Relaxed structures: Ga2GeO5

In Ga2GeO5, one Ga atom in 8 (6-fold site) was replaced by Be or Re. All runs used one cell of 32 atoms, in which the atoms and the lattice relaxed.

Ga2GeO5 (Pnnm), relaxed in HISS:
{"group": "Pnnm", "cell": {"a": 8.084, "b": 8.245, "c": 5.806}, "sites": [["Ga", "4e", 0, 0, 0.2436], ["Ga", "4g", 0.1306, 0.3602, 0], ["Ge", "4g", 0.2461, 0.7503, 0], ["O", "4g", 0.0712, 0.1363, 0.5], ["O", "4g", 0.0734, 0.1367, 0], ["O", "4g", 0.0998, 0.5988, 0], ["O", "8h", 0.2293, 0.8716, 0.2437]]}

Be substituting for Ga (6-fold site) in Ga2GeO5 (Pnnm), 1 in 8, spin-polarized, relaxed in r2SCAN (doubtful: the result may have an error that comes from the set-up or the analysis):
32
Lattice="0.1195 0.1036 5.8002 8.216 0.0277 0.1688 0.0274 8.2018 0.1467" pbc="T T T"
Ge 2.054 6.193 0.182
Ga 1.145 2.982 0.266
O 0.829 4.943 0.377
O 0.567 1.075 0.461
O 2.205 7.353 1.442
O 6.362 1.037 1.47
Be 7.695 8.177 1.461
Ga 4.187 4.157 1.629
O 6.044 5.181 1.618
O 2.341 3.08 1.699
O 7.698 7.259 2.871
Ga 5.234 1.192 3.012
O 4.83 3.04 3.04
O 3.6 5.281 3.045
Ge 6.255 6.223 3.02
Ga 3.139 7.127 3.019
O 5.024 7.447 3.069
O 3.35 0.86 3.16
Ge 2.145 2.115 3.159
O 0.578 1.45 3.308
O 1.859 7.11 4.441
O 6.37 1.076 4.491
Ga 4.163 4.149 4.46
O 6.234 5.233 4.453
Ga 8.309 8.159 4.474
O 2.409 3.15 4.577
Ge 6.335 2.162 5.846
O 4.877 3.121 5.943
O 7.632 3.333 5.867
O 3.664 5.334 5.915
Ga 7.327 5.387 5.964
O 7.705 7.267 5.988

Be substituting for Ga (6-fold site) in Ga2GeO5 (Pnnm), 1 in 8, spin-polarized, relaxed in PBEsol (doubtful: the result may have an error that comes from the set-up or the analysis):
32
Lattice="0.0807 0.0823 5.8135 8.2116 0.0208 0.1143 0.0202 8.1927 0.1171" pbc="T T T"
Ga 1.14 2.931 0.203
Ge 2.038 6.181 0.155
O 0.519 1.047 0.276
O 0.825 4.915 0.369
O 2.167 7.354 1.423
Be 7.716 8.187 1.424
O 6.361 1.031 1.464
O 2.352 3.037 1.628
Ga 4.171 4.136 1.589
O 6.038 5.135 1.586
O 7.686 7.253 2.847
Ga 5.216 1.172 2.993
O 4.805 3.022 3.012
O 3.558 5.259 3.007
Ge 6.247 6.212 2.977
Ga 3.096 7.107 3.005
O 4.988 7.425 2.983
Ge 2.123 2.1 3.111
O 3.335 0.84 3.202
O 0.548 1.408 3.164
Ga 4.148 4.144 4.431
O 6.155 5.218 4.425
O 1.818 7.096 4.431
O 6.358 1.03 4.473
O 2.355 3.159 4.524
Ga 8.285 8.215 4.486
Ge 6.296 2.12 5.839
O 7.577 3.317 5.784
O 4.82 3.074 5.912
O 3.633 5.318 5.897
Ga 7.274 5.356 5.933
O 7.662 7.22 5.971

Be substituting for Ga (6-fold site) in Ga2GeO5 (Pnnm), 1 in 8, spin-polarized, relaxed in HSE06 (doubtful: the result may have an error that comes from the set-up or the analysis):
32
Lattice="0.1366 0.1132 5.7974 8.2566 0.0276 0.1921 0.0274 8.2533 0.1595" pbc="T T T"
Ge 2.076 6.216 0.192
Ga 1.136 3.018 0.283
O 0.833 4.982 0.349
O 0.537 1.113 0.564
O 6.369 1.041 1.465
O 2.244 7.351 1.459
Be 7.702 8.235 1.475
Ga 4.232 4.198 1.644
O 6.075 5.256 1.637
O 2.322 3.115 1.725
O 7.724 7.324 2.879
Ga 5.259 1.207 3.022
O 4.838 3.06 3.048
Ga 3.183 7.164 3.027
O 3.373 0.868 3.109
O 3.658 5.312 3.067
Ge 6.287 6.277 3.051
O 5.058 7.499 3.136
Ge 2.168 2.118 3.163
O 0.612 1.458 3.398
Ga 0.13 8.143 4.279
O 6.396 1.129 4.495
Ga 4.153 4.143 4.473
O 6.34 5.28 4.463
O 1.905 7.151 4.45
O 2.435 3.138 4.597
Ge 6.385 2.2 5.851
O 7.678 3.372 5.938
O 3.686 5.346 5.92
O 4.932 3.171 5.957
Ga 7.388 5.442 5.988
O 7.774 7.339 6.001

Be substituting for Ga (6-fold site) in Ga2GeO5 (Pnnm), 1 in 8, spin-polarized, relaxed in HISS (doubtful: the result may have an error that comes from the set-up or the analysis):
32
Lattice="0.1403 0.1117 5.7633 8.2097 0.0258 0.1974 0.0257 8.2175 0.1572" pbc="T T T"
Ge 2.064 6.186 0.192
Ga 1.129 3.018 0.279
O 0.824 4.967 0.332
O 0.551 1.113 0.584
O 6.332 1.04 1.458
O 2.228 7.298 1.461
Be 7.655 8.192 1.468
Ga 4.212 4.182 1.636
O 6.039 5.236 1.63
O 2.298 3.105 1.72
O 7.674 7.282 2.866
Ga 5.232 1.204 3.004
O 4.807 3.046 3.03
Ge 6.245 6.247 3.036
Ga 3.169 7.133 3.012
O 3.356 0.871 3.081
Ge 2.158 2.111 3.145
O 3.646 5.29 3.055
O 5.03 7.463 3.117
O 0.624 1.439 3.406
Ga 0.139 8.085 4.238
O 6.305 5.262 4.44
O 1.905 7.12 4.43
O 6.351 1.132 4.47
Ga 4.132 4.121 4.45
O 2.426 3.121 4.571
Ge 6.352 2.191 5.819
O 4.915 3.164 5.925
O 7.639 3.35 5.909
O 3.661 5.315 5.889
Ga 7.346 5.411 5.955
O 7.73 7.304 5.959

Re substituting for Ga (6-fold site) in Ga2GeO5 (Pnnm), 1 in 8, spin-polarized, relaxed in r2SCAN:
32
Lattice="0 0 5.9728 8.07 0.0007 0 0.0006 8.2779 0" pbc="T T T"
O 4.573 2.996 0.014
O 3.498 5.283 0.014
Re 0 0 1.485
O 6.255 1.073 1.453
O 2.162 3.101 1.542
Ga 4.035 4.139 1.537
O 5.909 5.177 1.542
O 1.816 7.205 1.453
O 3.203 0.811 2.937
O 4.868 7.468 2.937
Ga 5.084 1.159 2.987
Ge 2.043 2.115 2.997
O 4.623 3.004 2.982
O 3.447 5.274 2.982
Ge 6.028 6.164 2.997
Ga 2.987 7.12 2.987
O 0.528 1.208 3.087
O 7.542 7.071 3.087
O 2.218 3.107 4.446
Ga 4.035 4.139 4.443
O 5.852 5.171 4.446
Ga 0 0 4.515
O 6.166 1.034 4.531
O 1.904 7.245 4.531
O 0.612 1.141 5.91
O 7.459 7.138 5.91
Ge 6.063 2.059 5.95
Ga 1.076 2.993 5.963
O 7.26 3.319 5.953
O 0.811 4.96 5.953
Ga 6.995 5.286 5.963
Ge 2.008 6.219 5.95

Re substituting for Ga (6-fold site) in Ga2GeO5 (Pnnm), 1 in 8, spin-polarized, relaxed in PBEsol:
32
Lattice="0 0 5.9916 8.0781 0.003 0 0.003 8.3116 0" pbc="T T T"
O 4.571 3.003 0.014
O 3.51 5.312 0.014
Re 0 0 1.491
O 6.281 1.065 1.463
O 2.166 3.131 1.544
Ga 4.041 4.157 1.54
O 5.915 5.183 1.544
O 1.8 7.25 1.463
O 3.211 0.808 2.939
O 4.87 7.506 2.939
Ga 5.095 1.164 2.998
Ge 2.057 2.129 3.002
O 4.612 3.012 2.994
O 3.469 5.303 2.994
Ge 6.024 6.186 3.002
Ga 2.986 7.151 2.998
O 0.528 1.203 3.071
O 7.553 7.112 3.071
Ga 0 0 4.526
O 6.185 1.025 4.543
O 2.213 3.123 4.464
Ga 4.041 4.157 4.461
O 5.868 5.192 4.464
O 1.896 7.29 4.543
O 0.603 1.137 5.957
Ge 6.075 2.063 5.969
Ga 1.079 3.007 5.986
O 7.274 3.335 5.968
O 0.807 4.98 5.968
Ga 7.002 5.308 5.986
Ge 2.007 6.252 5.969
O 7.478 7.178 5.957
